Relaxed point defects in CN2Hf3 (Immm)

Each is one defect in a periodic cell, named by the atoms that it adds and removes. Nearby atoms may have rearranged, and its site needn't be the most stable one. Unless it was free, the lattice is the bulk crystal's, which may come from another functional.

Cu in place of one Hf atom (C9CuHf26N18), relaxed in r2SCAN:
54
Lattice="-4.8427 -4.8523 -6.8365 4.8427 -4.8523 -6.8365 4.8427 -4.8523 6.8365" pbc="T T T"
Hf 0.005 -9.65 -11.393
Hf -1.591 -8.105 -9.154
Hf 1.6 -8.106 -9.154
Hf 1.625 -11.296 -9.115
C 0.005 -9.708 -9.117
C 3.228 -9.706 -9.107
N 0.005 -6.481 -9.028
Hf 3.252 -12.957 -6.795
N 1.627 -11.319 -6.831
Hf 0.005 -9.703 -6.835
Hf 3.256 -9.738 -6.827
N 1.623 -8.107 -6.839
Hf -3.218 -6.444 -6.834
Hf 0.005 -6.446 -6.806
Hf 3.227 -6.444 -6.834
C -4.838 -4.856 -6.832
Hf 1.657 -11.305 -4.556
C 3.177 -9.663 -4.556
Hf 1.608 -8.11 -4.556
Hf 4.847 -8.097 -4.557
N 0.004 -6.498 -4.557
N 3.242 -6.468 -4.556
N 6.453 -6.468 -4.556
Hf -1.593 -4.878 -4.556
Hf 1.603 -4.877 -4.556
N -3.168 -3.314 -4.556
N 3.178 -3.314 -4.556
N 0.005 -3.24 -4.556
Cu 4.847 -10.769 -4.541
N 1.627 -11.319 -2.281
N 8.068 -11.319 -2.281
Hf 0.005 -9.703 -2.278
Hf 3.255 -9.736 -2.284
Hf 6.44 -9.736 -2.284
N 1.623 -8.107 -2.273
N 4.847 -8.104 -2.28
N 8.071 -8.107 -2.273
Hf 0.005 -6.447 -2.308
Hf 3.227 -6.443 -2.279
C 1.624 -4.853 -2.27
Hf 0.005 -3.276 -2.287
N 0.005 -6.48 -0.087
C 3.228 -9.706 -0.006
C 6.467 -9.705 -0.006
Hf 1.6 -8.105 0.041
Hf 4.847 -8.128 0.011
N 3.225 -6.467 0.005
Hf 1.595 -4.886 0.009
N 0.005 -3.252 0.005
N 3.229 -3.255 -0.003
Hf 3.195 -6.453 2.28
C 4.847 -4.873 2.28
C 1.675 -4.811 2.28
Hf 3.244 -3.258 2.28

Cu in place of one C atom (C8CuHf27N18), relaxed in r2SCAN:
54
Lattice="-4.8427 -4.8523 -6.8365 4.8427 -4.8523 -6.8365 4.8427 -4.8523 6.8365" pbc="T T T"
N 1.626 -11.326 -11.376
N 1.626 -8.083 -11.376
Hf 1.626 -11.301 -9.128
C 3.226 -9.705 -9.116
Hf 1.626 -8.108 -9.128
N 1.591 -11.295 -6.837
Hf 3.252 -9.705 -6.837
N 1.591 -8.114 -6.837
Hf -3.134 -6.55 -6.837
Hf 3.134 -6.55 -6.837
Hf 0 -6.422 -6.837
C -1.607 -4.852 -6.837
C 1.607 -4.852 -6.837
Hf 4.843 -11.3 -4.559
C 3.226 -9.705 -4.557
Hf 4.843 -8.109 -4.559
N 0 -6.466 -4.559
Hf -1.619 -4.852 -4.567
Hf 1.619 -4.852 -4.567
N 0 -3.239 -4.559
Hf 1.626 -11.301 -4.545
Hf 1.626 -8.108 -4.545
N 3.217 -6.474 -4.54
N 3.217 -3.231 -4.54
Hf 4.843 -4.852 -4.444
N 1.626 -11.326 -2.297
N 4.843 -11.318 -2.277
Hf 3.224 -9.705 -2.27
Hf 6.462 -9.705 -2.27
N 1.626 -8.083 -2.297
N 4.843 -8.091 -2.277
Hf 0 -6.448 -2.277
Hf 3.216 -6.449 -2.292
C 1.617 -4.852 -2.28
C 4.843 -4.852 -2.257
Hf 0 -3.256 -2.277
Hf 3.216 -3.256 -2.292
Hf 4.843 -8.135 0
Hf 1.709 -8.007 0
Hf 7.976 -8.007 0
N 0 -6.437 0
N 3.252 -6.443 0
Hf 1.591 -4.852 0
Hf 4.843 -4.852 0
N 0 -3.267 0
N 3.252 -3.262 0
Cu 0 0 0
Hf 3.216 -6.449 2.292
C 1.617 -4.852 2.28
C 4.843 -4.852 2.257
Hf 3.216 -3.256 2.292
Hf 4.843 -4.852 4.444
N 3.217 -6.474 4.54
N 3.217 -3.231 4.54

Cu in place of one N atom (C9CuHf27N17), relaxed in r2SCAN:
54
Lattice="-4.8427 -4.8523 -6.8365 4.8427 -4.8523 -6.8365 4.8427 -4.8523 6.8365" pbc="T T T"
Hf 0.005 -9.687 -11.404
Hf 1.632 -11.288 -9.11
C 0.005 -9.703 -9.113
Hf 1.626 -8.124 -9.132
N 0.005 -6.458 -9.072
Hf 3.134 -9.602 -6.835
N -1.587 -8.065 -6.835
N 1.597 -8.065 -6.835
Hf 0.005 -6.451 -6.835
Hf -3.244 -6.438 -6.835
Hf 3.254 -6.438 -6.835
C -1.589 -4.872 -6.835
C 1.598 -4.872 -6.835
Hf 1.632 -11.288 -4.56
C 0.005 -9.703 -4.556
Hf 4.847 -8.129 -4.559
N -3.227 -6.463 -4.56
N 0.005 -6.458 -4.597
N 3.237 -6.462 -4.56
N 0.005 -3.241 -4.56
C 3.225 -9.692 -4.541
Hf 1.626 -8.124 -4.538
Hf -1.622 -4.84 -4.541
Hf 1.631 -4.839 -4.541
N -3.199 -3.257 -4.538
N 3.209 -3.258 -4.538
Hf 4.847 -11.305 -4.412
Hf 0.005 -6.453 -2.421
N 1.615 -11.315 -2.273
Hf 0.005 -9.687 -2.265
Hf 3.221 -9.692 -2.292
Hf 6.474 -9.692 -2.292
N 1.643 -8.11 -2.295
N 4.847 -8.093 -2.274
N 8.051 -8.11 -2.295
Hf 3.22 -6.436 -2.273
C -1.618 -4.839 -2.292
C 1.627 -4.839 -2.292
Hf 0.005 -3.277 -2.274
Hf 3.226 -3.271 -2.295
Hf 1.706 -8.181 0.002
Hf 7.989 -8.181 0.002
Hf 4.847 -8.098 0.002
Cu 0.005 -6.46 0.002
N 3.271 -6.464 0.002
N 6.423 -6.464 0.002
Hf 4.847 -4.878 0.002
Hf 1.717 -4.75 0.002
N 0.005 -3.199 0.002
C 0.005 -0.011 0.002
Hf 3.22 -6.436 2.276
C 1.627 -4.839 2.295
Hf 3.226 -3.271 2.299
N 3.237 -6.462 4.564
